Relaxed structures: Ta3S5

The amount of Cl in Ta3S5 was varied, by putting it in place of one S atom (site 10 of 10) in cells of 32 and 16 atoms. In each cell the atoms and the lattice relaxed.

Ta3S5 (P1), relaxed in GAM (VASP):
16
Lattice="5.754 0.0037 -0.0018 -1.9035 6.8985 -0.0615 -0.9811 -2.8974 7.2984" pbc="T T T"
S 0.955 2.202 0.66
S 1.942 5.567 0.655
Ta 2.878 0.809 1.385
S 0.968 -0.537 2.148
S 3.849 2.946 2.152
Ta -0.02 1.566 2.913
S 3.793 0.112 3.519
S 0.97 3.699 3.574
Ta 2.925 2.342 4.322
S -1.906 4.563 4.99
S 1.087 0.985 5.102
Ta -0.953 -0.007 5.626
Ta 0.028 3.158 5.758
S 2.874 -1.51 6.478
S -1.94 1.867 6.634
Ta 4.764 -2.864 7.291

Ta3S5 (P1), relaxed in r2SCAN+D3(BJ)-ATM (our DFT code):
16
Lattice="5.7756 0.0002 0.0005 -1.9148 6.8224 -0.0027 -0.9802 -2.8017 7.2596" pbc="T T T"
Ta 5.765 0.01 0.005
S 0.971 2.194 0.675
S 1.94 5.467 0.727
Ta 2.893 0.8 1.397
S 3.864 2.96 2.135
S 0.973 -0.547 2.169
Ta -0.014 1.586 2.901
S 3.815 0.154 3.536
S 0.972 3.738 3.578
Ta 2.917 2.374 4.318
S -1.905 4.569 5.006
S 1.083 1.019 5.096
Ta -0.948 -0.022 5.659
Ta 0.034 3.184 5.78
S 2.877 -1.426 6.452
S -1.948 1.896 6.618

Ta3S5 (P1), relaxed in HISS (our DFT code):
16
Lattice="5.7503 -0.0031 0.001 -1.9102 6.8236 -0.0211 -0.9737 -2.8206 7.244" pbc="T T T"
Ta 5.741 0.006 0.005
S 0.965 2.182 0.666
S 1.928 5.479 0.704
Ta 2.882 0.796 1.392
S 3.847 2.94 2.131
S 0.971 -0.542 2.154
Ta -0.015 1.576 2.891
S 3.796 0.149 3.528
S 0.963 3.717 3.562
Ta 2.899 2.362 4.301
S -1.903 4.553 4.986
S 1.077 1.01 5.074
Ta -0.936 -0.027 5.635
Ta 0.029 3.165 5.751
S 2.873 -1.453 6.439
S -1.942 1.88 6.586

Cl substituting for S (site 10 of 10) in Ta3S5 (P1), 5% Cl, relaxed in r2SCAN (our DFT code):
32
Lattice="3.8686 6.8984 -0.0383 2.9005 -4.0267 -7.2542 -4.8125 2.8752 -7.299" pbc="T T T"
S -0.935 1.044 -13.887
S 2.937 5.192 -12.431
Ta -1.914 0.437 -11.649
S -0.933 2.6 -10.98
S -0.001 5.911 -11.027
Ta 0.982 1.24 -10.189
S 1.971 3.431 -9.536
S -0.835 -0.136 -9.446
Ta 2.932 -1.25 -8.862
Ta 1.018 5.651 -8.887
Ta -1.879 2.05 -8.781
Ta 3.906 2.032 -8.78
S -0.946 4.265 -8.107
S 4.844 4.252 -8.111
S 0.008 7.636 -8.006
S 1.929 0.723 -7.942
Ta 2.892 -4.014 -7.263
Ta 0.964 2.884 -7.289
S -0.954 1.511 -6.566
S 4.846 1.515 -6.571
S 1.959 5.067 -6.627
Ta -1.918 3.652 -5.915
Ta 3.889 3.671 -5.894
Cl -0.942 5.895 -5.183
S 0.993 -1.069 -5.124
S 1.96 2.319 -5.119
Ta 0.997 4.448 -4.388
S -0.986 3.085 -3.744
S 1.95 6.619 -3.73
Ta 3.887 5.256 -2.984
S 0.985 0.557 -2.26
S 2.057 3.879 -2.201

Cl substituting for S (site 10 of 10) in Ta3S5 (P1), 5% Cl, relaxed in PBEsol (our DFT code):
32
Lattice="3.8327 6.7897 -0.0166 2.8733 -3.9856 -7.1846 -4.7705 2.8089 -7.2097" pbc="T T T"
S -0.929 1.014 -13.724
S 2.904 5.042 -12.26
Ta -1.895 0.389 -11.51
S -0.924 2.553 -10.862
S -0.018 5.752 -10.907
Ta 0.985 1.186 -10.075
S 1.962 3.364 -9.435
S -0.795 -0.187 -9.33
Ta 2.901 -1.233 -8.774
Ta 1 5.566 -8.785
Ta -1.863 1.978 -8.675
Ta 3.869 1.96 -8.672
S -0.956 4.191 -8.023
S 4.78 4.178 -8.024
S -0.011 7.494 -7.858
S 1.891 0.688 -7.815
Ta 2.858 -3.965 -7.192
Ta 0.948 2.826 -7.198
S -0.948 1.437 -6.471
S 4.797 1.439 -6.474
S 1.942 4.997 -6.534
Ta -1.906 3.582 -5.841
Ta 3.845 3.597 -5.823
S 0.99 -1.038 -5.087
Cl -0.928 5.8 -5.115
S 1.935 2.234 -5.039
Ta 0.984 4.361 -4.319
S -0.99 2.988 -3.709
S 1.936 6.53 -3.679
Ta 3.863 5.16 -2.933
S 0.987 0.554 -2.25
S 2.07 3.788 -2.155

Cl substituting for S (site 10 of 10) in Ta3S5 (P1), 5% Cl, relaxed in GAM (VASP):
32
Lattice="3.8454 6.926 -0.0811 2.883 -3.9975 -7.2076 -4.7813 2.9307 -7.2936" pbc="T T T"
S -0.938 1.128 -13.849
S 2.92 5.304 -12.445
Ta -1.906 0.495 -11.594
S -0.011 5.976 -11.046
S -0.928 2.645 -10.947
Ta 0.983 1.303 -10.14
S 1.958 3.5 -9.521
S -0.807 -0.094 -9.406
Ta 2.912 -1.147 -8.866
Ta 1.008 5.792 -8.934
Ta -1.869 2.092 -8.769
Ta 3.88 2.078 -8.771
S -0.932 4.322 -8.113
S 4.822 4.312 -8.117
S 0.004 7.716 -8.002
S 1.914 0.778 -7.898
Ta 0.958 2.96 -7.291
Ta 2.873 -3.968 -7.224
S -0.944 1.581 -6.569
S 4.819 1.586 -6.576
S 1.942 5.127 -6.636
Ta -1.917 3.704 -5.937
Ta 3.863 3.729 -5.906
Cl -0.936 5.959 -5.191
S 0.992 -1.061 -5.074
S 1.948 2.38 -5.135
Ta 1 4.485 -4.383
S -0.99 3.112 -3.768
S 1.946 6.635 -3.745
Ta 3.879 5.277 -2.995
S 0.978 0.567 -2.25
S 2.064 3.895 -2.211

Cl substituting for S (site 10 of 10) in Ta3S5 (P1), 5% Cl, relaxed in r2SCAN+D3(BJ)-ATM (our DFT code):
32
Lattice="3.8556 6.8491 -0.0234 2.8918 -4.0141 -7.2303 -4.7987 2.8404 -7.2609" pbc="T T T"
S -0.931 1.018 -13.822
S 2.924 5.114 -12.354
Ta -1.908 0.41 -11.595
S -0.008 5.833 -10.969
S -0.931 2.573 -10.934
Ta 0.982 1.211 -10.145
S 1.968 3.393 -9.494
S -0.821 -0.166 -9.4
Ta 2.923 -1.252 -8.828
Ta 1.012 5.603 -8.84
Ta -1.872 2.012 -8.738
Ta 3.894 1.995 -8.736
S -0.95 4.225 -8.068
S 4.822 4.211 -8.072
S 1.916 0.697 -7.893
S 0 7.561 -7.942
Ta 2.881 -4.001 -7.236
Ta 0.958 2.849 -7.247
S 1.954 5.028 -6.586
S -0.953 1.471 -6.526
S 4.828 1.474 -6.53
Ta -1.915 3.612 -5.881
Ta 3.874 3.631 -5.861
Cl -0.938 5.855 -5.157
S 0.991 -1.059 -5.113
S 1.951 2.277 -5.081
Ta 0.992 4.408 -4.357
S -0.988 3.043 -3.724
S 1.944 6.578 -3.706
Ta 3.876 5.214 -2.962
S 0.987 0.554 -2.256
S 2.061 3.837 -2.178

Cl substituting for S (site 10 of 10) in Ta3S5 (P1), 5% Cl, relaxed in HSE06 (our DFT code):
32
Lattice="3.8495 6.8748 -0.0433 2.8892 -4.0092 -7.2134 -4.7911 2.8722 -7.2621" pbc="T T T"
S -0.93 1.053 -13.815
S 2.924 5.18 -12.371
Ta -1.906 0.438 -11.579
S -0.015 5.893 -10.98
S -0.93 2.595 -10.926
Ta 0.984 1.235 -10.131
S 1.963 3.431 -9.494
S -0.817 -0.132 -9.385
Ta 1.015 5.654 -8.864
Ta 2.921 -1.217 -8.832
Ta -1.871 2.046 -8.735
Ta 3.887 2.028 -8.734
S 4.821 4.248 -8.079
S -0.942 4.261 -8.075
S 0.003 7.614 -7.954
S 1.918 0.727 -7.883
Ta 0.96 2.885 -7.256
Ta 2.88 -3.991 -7.224
S 1.95 5.058 -6.596
S -0.948 1.509 -6.532
S 4.826 1.512 -6.534
Ta -1.908 3.646 -5.89
Ta 3.869 3.663 -5.872
Cl -0.937 5.872 -5.153
S 0.99 -1.062 -5.094
S 1.952 2.312 -5.095
Ta 0.986 4.432 -4.361
S -0.993 3.061 -3.734
S 1.938 6.598 -3.716
Ta 3.869 5.237 -2.965
S 0.981 0.561 -2.25
S 2.06 3.866 -2.184

Cl substituting for S (site 10 of 10) in Ta3S5 (P1), 10% Cl, spin-polarized, relaxed in r2SCAN (our DFT code):
16
Lattice="5.7594 -0.0018 0.0087 -1.9118 7.0508 -0.0888 -0.9662 -2.9843 7.3107" pbc="T T T"
S 1.924 5.685 0.648
S 0.967 2.193 0.664
Ta 2.877 0.781 1.388
Cl 3.856 3.033 2.09
S 0.979 -0.557 2.178
Ta 0.035 1.604 2.898
S 0.981 3.792 3.539
S 3.813 0.245 3.573
Ta 2.873 2.437 4.336
S -1.897 4.618 4.967
S 1.028 1.06 5.117
Ta -0.926 -0.259 5.694
Ta 0.039 3.268 5.745
S 2.885 -1.591 6.506
S -1.896 1.88 6.541
Ta 2.878 4.065 7.224

Cl substituting for S (site 10 of 10) in Ta3S5 (P1), 10% Cl, spin-polarized, relaxed in PBEsol (our DFT code) (doubtful):
16
Lattice="5.7194 -0.0055 0.009 -1.9031 6.846 -0.0524 -0.9569 -2.8597 7.2193" pbc="T T T"
S 0.97 2.192 0.667
S 1.906 5.468 0.687
Ta 2.857 0.769 1.375
Cl 3.844 2.991 2.079
S 0.968 -0.582 2.162
Ta 0.031 1.558 2.879
S 3.781 0.178 3.514
S 0.974 3.736 3.516
Ta 2.868 2.365 4.3
S -1.879 4.55 4.924
S 1.09 0.981 5.054
Ta -0.926 -0.116 5.642
Ta 0.029 3.153 5.705
S 2.839 -1.485 6.402
S -1.938 1.861 6.536
Ta 4.746 -2.845 7.226

Cl substituting for S (site 10 of 10) in Ta3S5 (P1), 10% Cl, spin-polarized, relaxed in GAM (VASP) (doubtful):
16
Lattice="5.733 -0.0052 0.0079 -1.9071 7.0002 -0.1242 -0.9609 -2.9989 7.3077" pbc="T T T"
S 0.966 2.196 0.648
S 1.917 5.639 0.606
Ta 2.859 0.767 1.367
Cl 3.844 3.028 2.079
S 0.974 -0.567 2.152
Ta 0.042 1.564 2.889
S 0.973 3.729 3.532
S 3.799 0.188 3.552
Ta 2.855 2.379 4.331
S -1.895 4.58 4.938
S 1.062 0.971 5.078
Ta -0.925 -0.199 5.686
Ta 0.026 3.169 5.716
S 2.867 -1.613 6.488
S -1.927 1.833 6.542
Ta 4.762 -2.98 7.303

Cl substituting for S (site 10 of 10) in Ta3S5 (P1), 10% Cl, spin-polarized, relaxed in r2SCAN+D3(BJ)-ATM (our DFT code):
16
Lattice="5.743 -0.0032 0.0099 -1.908 6.9866 -0.0711 -0.9611 -2.9384 7.2714" pbc="T T T"
S 0.969 2.189 0.668
S 1.915 5.613 0.668
Ta 2.868 0.774 1.383
Cl 3.848 3.027 2.079
S 0.974 -0.565 2.176
Ta 0.034 1.596 2.892
S 0.979 3.783 3.527
S 3.798 0.233 3.554
Ta 2.868 2.426 4.32
S -1.889 4.6 4.952
S 1.045 1.047 5.1
Ta -0.922 -0.223 5.668
Ta 0.04 3.246 5.73
S 2.871 -1.551 6.467
S -1.9 1.874 6.531
Ta 4.775 -2.941 7.279
